Relaxed structures: La2IrRh3Ga4

In La2IrRh3Ga4, one La atom in 6 was replaced by Sr or Y. All runs used one cell of 30 atoms, in which the atoms and the lattice relaxed.

La2IrRh3Ga4 (C222), relaxed in r2SCAN:
{"group": "C222", "cell": {"a": 6.094, "b": 6.098, "c": 10.122}, "sites": [["Ga", "4k", 0.25, 0.25, 0.1174], ["Ga", "4k", 0.25, 0.25, 0.3803], ["Ir", "2d", 0, 0, 0.5], ["La", "4k", 0.25, 0.25, 0.7483], ["Rh", "2a", 0, 0, 0], ["Rh", "2b", 0, 0.5, 0], ["Rh", "2c", 0, 0.5, 0.5]]}

La2IrRh3Ga4 (C222), relaxed in PBEsol:
{"group": "C222", "cell": {"a": 6.03, "b": 6.035, "c": 10.06}, "sites": [["Ga", "4k", 0.25, 0.25, 0.1202], ["Ga", "4k", 0.25, 0.25, 0.3774], ["Ir", "2d", 0, 0, 0.5], ["La", "4k", 0.25, 0.25, 0.7486], ["Rh", "2a", 0, 0, 0], ["Rh", "2b", 0, 0.5, 0], ["Rh", "2c", 0, 0.5, 0.5]]}

La2IrRh3Ga4 (C222), relaxed in HSE06:
{"group": "C222", "cell": {"a": 6.107, "b": 6.111, "c": 10.062}, "sites": [["Ga", "4k", 0.25, 0.25, 0.1156], ["Ga", "4k", 0.25, 0.25, 0.3815], ["Ir", "2d", 0, 0, 0.5], ["La", "4k", 0.25, 0.25, 0.7482], ["Rh", "2a", 0, 0, 0], ["Rh", "2b", 0, 0.5, 0], ["Rh", "2c", 0, 0.5, 0.5]]}

Sr substituting for La in La2IrRh3Ga4 (C222), 1 in 6, relaxed in r2SCAN:
30
Lattice="4.3116 -4.3158 0 4.3173 8.6372 0 0 0 10.1321" pbc="T T T"
Rh 4.314 0.002 0.003
Rh 2.158 2.16 0.002
Ga 2.153 0 1.177
Ga 2.162 4.32 1.177
Ga 6.472 4.32 1.163
Sr 4.316 6.478 2.535
La 4.313 -2.156 2.555
La 4.314 2.16 2.555
Ga 2.15 -0.001 3.864
Ga 2.166 4.321 3.864
Ga 6.472 4.32 3.884
Ir 4.312 -4.309 5.096
Rh 2.158 -2.155 5.089
Ir 4.314 0.002 5.06
Rh 2.158 2.16 5.064
Rh 6.469 2.158 5.089
Ir 4.315 4.313 5.096
Ga 4.318 -2.147 6.282
Ga 4.309 2.151 6.282
Ga 4.316 6.478 6.279
La 2.161 0.006 7.582
La 6.466 -0.003 7.582
La 6.472 4.32 7.576
Ga 4.319 -2.149 8.94
Ga 4.308 2.152 8.94
Ga 4.316 6.478 8.944
Rh 4.312 -4.309 10.107
Rh 2.16 -2.157 10.11
Rh 6.467 2.16 10.11
Rh 4.315 4.313 10.107

Sr substituting for La in La2IrRh3Ga4 (C222), 1 in 6, relaxed in PBEsol:
30
Lattice="4.2679 -4.2721 0 4.2728 8.5491 0 0 0 10.0671" pbc="T T T"
Rh 4.27 0.002 0.005
Rh 2.136 2.138 0.003
Ga 2.131 -0.001 1.199
Ga 2.14 4.276 1.199
Ga 6.406 4.276 1.185
La 4.271 -2.132 2.536
La 4.268 2.136 2.536
Sr 4.272 6.412 2.516
Ga 2.127 -0.002 3.811
Ga 2.145 4.277 3.811
Ga 6.406 4.276 3.827
Ir 4.27 0.002 5.026
Rh 2.136 2.138 5.03
Ir 4.268 -4.266 5.063
Rh 2.136 -2.133 5.056
Rh 6.403 2.136 5.056
Ir 4.271 4.269 5.063
Ga 4.274 -2.125 6.267
Ga 4.265 2.128 6.267
Ga 4.272 6.412 6.268
La 2.138 0.006 7.535
La 6.401 -0.003 7.535
La 6.406 4.276 7.531
Ga 4.275 -2.126 8.856
Ga 4.264 2.129 8.856
Ga 4.272 6.412 8.861
Rh 4.268 -4.264 10.042
Rh 2.14 -2.135 10.046
Rh 6.399 2.138 10.046
Rh 4.271 4.268 10.042

Sr substituting for La in La2IrRh3Ga4 (C222), 1 in 6, relaxed in HSE06:
30
Lattice="4.3222 -4.327 0 4.3247 8.6565 0 0 0 10.0785" pbc="T T T"
Rh 4.323 0.001 0.003
Rh 2.162 2.164 0.002
Ga 6.485 4.329 1.135
Ga 2.158 0 1.15
Ga 2.165 4.328 1.15
La 4.327 -2.158 2.546
La 4.319 2.16 2.546
Sr 4.324 6.493 2.521
Ga 2.155 0 3.857
Ga 2.169 4.328 3.857
Ga 6.485 4.329 3.879
Ir 4.323 0.001 5.033
Rh 2.162 2.164 5.039
Ir 4.323 -4.317 5.071
Rh 2.165 -2.159 5.062
Rh 6.481 2.161 5.062
Ir 4.323 4.319 5.071
Ga 4.329 -2.15 6.237
Ga 4.317 2.151 6.237
Ga 4.324 6.493 6.227
La 2.166 0.006 7.541
La 6.48 -0.005 7.541
La 6.485 4.329 7.53
Ga 4.331 -2.153 8.913
Ga 4.316 2.155 8.913
Ga 4.324 6.493 8.92
Rh 4.323 -4.319 10.052
Rh 2.167 -2.162 10.055
Rh 6.479 2.164 10.055
Rh 4.323 4.321 10.052

Y substituting for La in La2IrRh3Ga4 (C222), 1 in 6, relaxed in r2SCAN:
30
Lattice="4.2967 -4.2932 0 4.3052 8.5949 0 0 0 10.0784" pbc="T T T"
Rh 4.3 0.003 0.005
Rh 2.151 2.149 0.003
Rh 6.472 2.16 0.028
Rh 4.31 4.319 0.027
Rh 6.432 6.44 0.028
Rh 4.297 8.575 0.027
Ga 2.14 -0.008 1.198
Ga 2.162 4.307 1.198
Ga 6.452 4.3 1.225
La 4.295 -2.151 2.529
La 4.304 2.156 2.529
Y 4.304 6.447 2.573
Ga 2.147 -0.007 3.815
Ga 6.452 0.013 3.815
Ga 6.452 4.3 3.791
Ir 4.3 0.003 5.038
Rh 2.151 2.149 5.034
Rh 6.469 2.16 5.012
Ir 4.307 4.319 5.005
Rh 6.435 6.44 5.012
Ir 4.3 8.575 5.005
Ga 4.281 -2.165 6.234
Ga 4.318 2.17 6.234
Ga 4.304 6.447 6.253
La 2.16 0.01 7.541
La 6.439 -0.004 7.541
La 6.452 4.3 7.543
Ga 4.279 -2.164 8.906
Ga 4.32 2.169 8.906
Ga 4.304 6.447 8.886

Y substituting for La in La2IrRh3Ga4 (C222), 1 in 6, relaxed in PBEsol:
30
Lattice="4.2519 -4.2484 0 4.2601 8.505 0 0 0 10.0309" pbc="T T T"
Rh 4.255 0.003 0.004
Rh 2.129 2.127 0.002
Rh 6.404 2.136 0.024
Rh 4.264 4.274 0.025
Rh 6.366 6.374 0.024
Rh 4.254 8.485 0.025
Ga 2.12 -0.007 1.217
Ga 2.138 4.26 1.217
Ga 6.385 4.255 1.237
La 4.251 -2.128 2.517
La 4.258 2.133 2.517
Y 4.259 6.379 2.55
Ga 2.125 -0.006 3.772
Ga 6.385 0.012 3.772
Ga 6.385 4.255 3.755
Ir 4.255 0.003 5.015
Rh 2.129 2.127 5.011
Rh 6.4 2.136 4.992
Ir 4.261 4.272 4.986
Rh 6.369 6.375 4.992
Ir 4.257 8.487 4.986
Ga 4.237 -2.141 6.235
Ga 4.272 2.147 6.235
Ga 4.259 6.379 6.252
La 2.137 0.01 7.508
La 6.372 -0.005 7.508
La 6.385 4.255 7.508
Ga 4.234 -2.141 8.836
Ga 4.275 2.147 8.836
Ga 4.259 6.379 8.814

Y substituting for La in La2IrRh3Ga4 (C222), 1 in 6, relaxed in HSE06:
30
Lattice="4.3073 -4.3043 0 4.3152 8.6165 0 0 0 10.0159" pbc="T T T"
Rh 4.31 0.003 0.002
Rh 6.486 2.164 0.03
Rh 4.32 4.327 0.028
Rh 6.449 6.458 0.03
Rh 4.308 8.599 0.028
Ga 2.148 -0.005 1.17
Ga 2.165 4.315 1.17
Ga 6.468 4.311 1.196
La 4.304 -2.158 2.517
La 4.316 2.163 2.517
Y 4.314 6.463 2.558
Ga 2.153 -0.006 3.804
Ga 6.467 0.011 3.804
Ga 6.468 4.311 3.782
Ir 4.31 0.003 5.007
Rh 2.156 2.155 5.004
Rh 6.486 2.164 4.98
Ir 4.317 4.332 4.974
Rh 6.449 6.458 4.98
Ir 4.311 8.595 4.974
Ga 4.289 -2.172 6.182
Ga 4.331 2.177 6.182
Ga 4.314 6.463 6.205
La 2.165 0.01 7.492
La 6.455 -0.005 7.492
La 6.468 4.311 7.495
Ga 4.287 -2.17 8.867
Ga 4.333 2.175 8.867
Ga 4.314 6.463 8.856
Rh 2.156 2.155 10.015
